Relaxed structures: F-43m BeS(110) on P3121 AlAsO4(01-12)

4 cells of BeS(110) on 1 of AlAsO4(01-12), with [001] along [2-1-10]; the film is strained by +2.6% and +1.9% in the plane and −0.7% along its normal. The learned potential PET-MAD placed the film on the substrate, for up to three pairs of terminations. DFT then relaxed up to 6 Å on each side of the interface, with the rest of the substrate held and the rest of the film rigid, and the same atoms of each slab alone.

The interface (18 Al, 18 As, 44 Be, 72 O and 44 S atoms), relaxed in r2SCAN+rVV10:
196
Lattice="4.9585 0 0 0 14.1191 0 0 0 51.84" pbc="T T F"
O 3.459 9.316 6.751
O 2.095 3.025 7.217
O 4.281 5.431 7.646
O 4.76 0.698 7.657
O 1.508 7.55 7.669
As 2.613 8.801 8.024
Al 0.727 2.214 8.135
As 3.171 4.163 8.052
O 2.534 13.107 8.201
Al 0.78 6.212 8.509
O 0.008 12.183 8.513
As 4.095 13.603 8.609
O 4.285 3.105 8.754
O 1.782 10.094 8.842
O 1.953 4.907 8.916
Al 1.63 11.778 8.934
O 3.569 8.296 9.374
O 1.459 1.613 9.604
O 0.967 6.855 10.159
O 3.972 13.967 10.264
O 1.796 12.07 10.904
Al 3.614 8.933 10.987
O 4.242 5.036 11.073
As 1.125 1.987 11.202
O 4.547 10.475 11.311
As 0.222 6.349 11.548
Al 2.819 13.523 11.501
O 4.486 2.2 11.641
O 1.927 3.401 11.58
O 2.071 9.417 11.701
Al 3.6 3.691 11.938
As 1.114 10.758 11.929
O 1.722 0.654 12.02
O 4.238 7.649 12.005
O 1.236 5.972 12.842
O 3.72 13.052 12.916
O 3.716 4.123 13.634
O 1.241 11.162 13.561
O 1.759 2.447 14.472
Al 1.12 6.404 14.538
O 4.201 9.442 14.456
As 3.593 13.457 14.548
O 4.437 0.767 14.843
As 2.731 3.742 14.942
O 2.001 7.886 14.865
Al 0.239 10.801 14.942
O 4.437 6.716 15.042
O 2.001 13.716 15.02
Al 1.12 1.079 15.347
As 3.593 8.146 15.337
O 1.759 5.036 15.413
O 4.201 12.161 15.429
O 3.716 3.36 16.25
O 1.241 10.44 16.324
O 1.236 1.511 17.043
O 3.72 8.55 16.969
Al 3.6 3.792 17.947
O 1.722 6.83 17.865
O 4.238 13.954 17.88
As 1.114 10.845 17.956
O 4.48 5.274 18.273
O 1.958 12.274 18.251
As 0.252 1.13 18.351
Al 2.718 8.189 18.351
O 4.48 11.104 18.428
O 1.958 4.104 18.45
As 1.114 5.533 18.746
O 4.238 2.424 18.822
O 1.722 9.549 18.837
Al 3.6 12.586 18.755
O 1.236 0.748 19.659
O 3.72 7.828 19.733
O 1.241 5.938 20.377
O 3.716 13.018 20.451
As 3.66 8.283 21.349
Al 1.132 1.206 21.355
O 4.178 4.21 21.355
O 1.813 11.36 21.499
O 4.559 9.687 21.562
O 2.017 2.662 21.744
Al 0.229 5.579 21.747
O 2.082 8.531 21.842
As 2.786 12.685 21.8
O 4.447 1.497 21.86
As 3.6 2.905 22.239
O 4.259 6.987 22.236
O 1.819 13.979 22.24
Al 1.173 9.949 22.296
O 1.295 5.265 23.08
O 3.831 12.359 23.077
O 3.76 3.229 23.864
O 3.764 8.99 24.111
O 1.155 10.231 24.086
As 1.266 5.718 24.688
Al 3.654 12.817 24.752
O 2.065 7.185 24.884
As 4.759 9.977 25.048
O 1.723 1.724 25.088
O 4.646 6.078 25.191
Al 3.721 7.559 25.194
O 1.992 13.088 25.159
O 4.551 0.089 25.26
Al 2.918 3.013 25.419
O 1.987 4.521 25.552
O 4.184 11.409 25.673
As 1.179 0.314 25.765
O 4.628 8.795 26.354
O 3.951 2.577 26.67
Be 4.648 2.584 27.932
Be 0.296 8.913 27.906
S 1.431 10.714 27.892
S 1.108 0.174 27.968
S 1.475 7.194 28.004
S 1.333 3.75 28.167
Be 0.361 12.341 28.294
Be 0.465 5.509 28.47
S 3.872 8.986 29.618
Be 2.594 10.672 29.627
Be 2.693 0.206 29.708
S 3.758 1.973 29.747
S 3.812 5.484 29.75
Be 2.625 7.258 29.706
S 3.804 12.497 29.657
Be 2.526 3.709 29.796
S 1.336 0.159 31.341
Be 0.106 1.959 31.401
Be 0.117 5.492 31.441
S 1.354 7.247 31.422
Be 0.112 8.991 31.374
S 1.357 10.753 31.381
Be 0.124 12.497 31.407
S 1.311 3.715 31.485
Be 2.595 0.173 33.108
S 3.82 1.938 33.109
Be 2.595 3.703 33.108
S 3.82 5.468 33.109
Be 2.595 7.232 33.108
S 3.82 8.998 33.109
Be 2.595 10.762 33.108
S 3.82 12.528 33.109
S 1.341 0.173 34.816
Be 0.116 1.938 34.816
S 1.341 3.703 34.816
Be 0.116 5.468 34.816
S 1.341 7.233 34.816
Be 0.116 8.997 34.816
S 1.341 10.763 34.816
Be 0.116 12.527 34.816
Be 2.595 0.173 36.523
S 3.82 1.938 36.523
Be 2.595 3.703 36.523
S 3.82 5.468 36.523
Be 2.595 7.232 36.523
S 3.82 8.998 36.523
Be 2.595 10.762 36.523
S 3.82 12.528 36.523
S 1.341 0.173 38.23
Be 0.116 1.938 38.23
S 1.341 3.703 38.23
Be 0.116 5.468 38.23
S 1.341 7.233 38.23
Be 0.116 8.997 38.23
S 1.341 10.763 38.23
Be 0.116 12.527 38.23
Be 2.595 0.173 39.937
S 3.82 1.938 39.937
Be 2.595 3.703 39.937
S 3.82 5.468 39.937
Be 2.595 7.232 39.937
S 3.82 8.998 39.937
Be 2.595 10.762 39.937
S 3.82 12.528 39.937
S 1.348 0.172 41.644
Be 0.121 1.937 41.618
S 1.348 3.702 41.644
Be 0.121 5.467 41.618
S 1.348 7.232 41.644
Be 0.121 8.997 41.618
S 1.348 10.761 41.644
Be 0.121 12.526 41.618
S 3.819 1.937 43.34
S 3.819 5.467 43.34
S 3.819 8.997 43.34
S 3.819 12.526 43.34
Be 2.599 0.172 43.382
Be 2.599 3.702 43.382
Be 2.599 7.232 43.382
Be 2.599 10.762 43.382
Be 0.463 1.936 44.625
Be 0.463 5.466 44.625
Be 0.463 8.996 44.625
Be 0.463 12.525 44.625
S 1.386 0.17 45.095
S 1.386 3.7 45.095
S 1.386 7.23 45.095
S 1.386 10.76 45.095

The strained slab of F-43m BeS(110) alone (44 Be and 44 S atoms), relaxed in r2SCAN+rVV10:
88
Lattice="4.9585 0 0 0 14.1191 0 0 0 30.24" pbc="T T F"
S 1.357 0.172 6.543
S 1.357 3.702 6.542
S 1.358 7.231 6.542
S 1.357 10.761 6.542
Be 0.427 1.937 6.993
Be 0.427 5.466 6.992
Be 0.427 8.996 6.992
Be 0.427 12.526 6.993
Be 2.58 0.171 8.245
Be 2.58 3.701 8.245
Be 2.58 7.231 8.244
Be 2.58 10.761 8.245
S 3.801 1.936 8.294
S 3.801 5.466 8.294
S 3.802 8.996 8.294
S 3.802 12.525 8.294
S 1.337 0.171 10
Be 0.104 1.936 10.019
S 1.337 3.701 10
Be 0.104 5.466 10.019
S 1.337 7.23 10
Be 0.104 8.995 10.02
S 1.336 10.76 10.001
Be 0.104 12.525 10.02
Be 2.58 0.17 11.706
S 3.805 1.935 11.706
Be 2.58 3.7 11.706
S 3.805 5.465 11.706
Be 2.58 7.229 11.706
S 3.805 8.995 11.706
Be 2.58 10.759 11.706
S 3.805 12.525 11.706
S 1.326 0.17 13.413
Be 0.101 1.935 13.413
S 1.326 3.7 13.413
Be 0.101 5.465 13.413
S 1.326 7.23 13.413
Be 0.101 8.994 13.413
S 1.326 10.76 13.413
Be 0.101 12.524 13.413
Be 2.58 0.17 15.12
S 3.805 1.935 15.12
Be 2.58 3.7 15.12
S 3.805 5.465 15.12
Be 2.58 7.229 15.12
S 3.805 8.995 15.12
Be 2.58 10.759 15.12
S 3.805 12.525 15.12
S 1.326 0.17 16.827
Be 0.101 1.935 16.827
S 1.326 3.7 16.827
Be 0.101 5.465 16.827
S 1.326 7.23 16.827
Be 0.101 8.994 16.827
S 1.326 10.76 16.827
Be 0.101 12.524 16.827
Be 2.58 0.17 18.534
S 3.805 1.935 18.534
Be 2.58 3.7 18.534
S 3.805 5.465 18.534
Be 2.58 7.229 18.534
S 3.805 8.995 18.534
Be 2.58 10.759 18.534
S 3.805 12.525 18.534
S 1.333 0.169 20.241
Be 0.106 1.934 20.215
S 1.333 3.699 20.241
Be 0.106 5.464 20.215
S 1.333 7.229 20.241
Be 0.106 8.994 20.215
S 1.333 10.758 20.241
Be 0.106 12.523 20.215
S 3.804 1.934 21.937
S 3.804 5.464 21.937
S 3.804 8.994 21.937
S 3.804 12.523 21.937
Be 2.584 0.169 21.979
Be 2.584 3.699 21.979
Be 2.584 7.229 21.979
Be 2.584 10.759 21.979
Be 0.448 1.933 23.222
Be 0.448 5.463 23.222
Be 0.448 8.993 23.222
Be 0.448 12.522 23.222
S 1.371 0.167 23.692
S 1.371 3.697 23.692
S 1.371 7.227 23.692
S 1.371 10.757 23.692
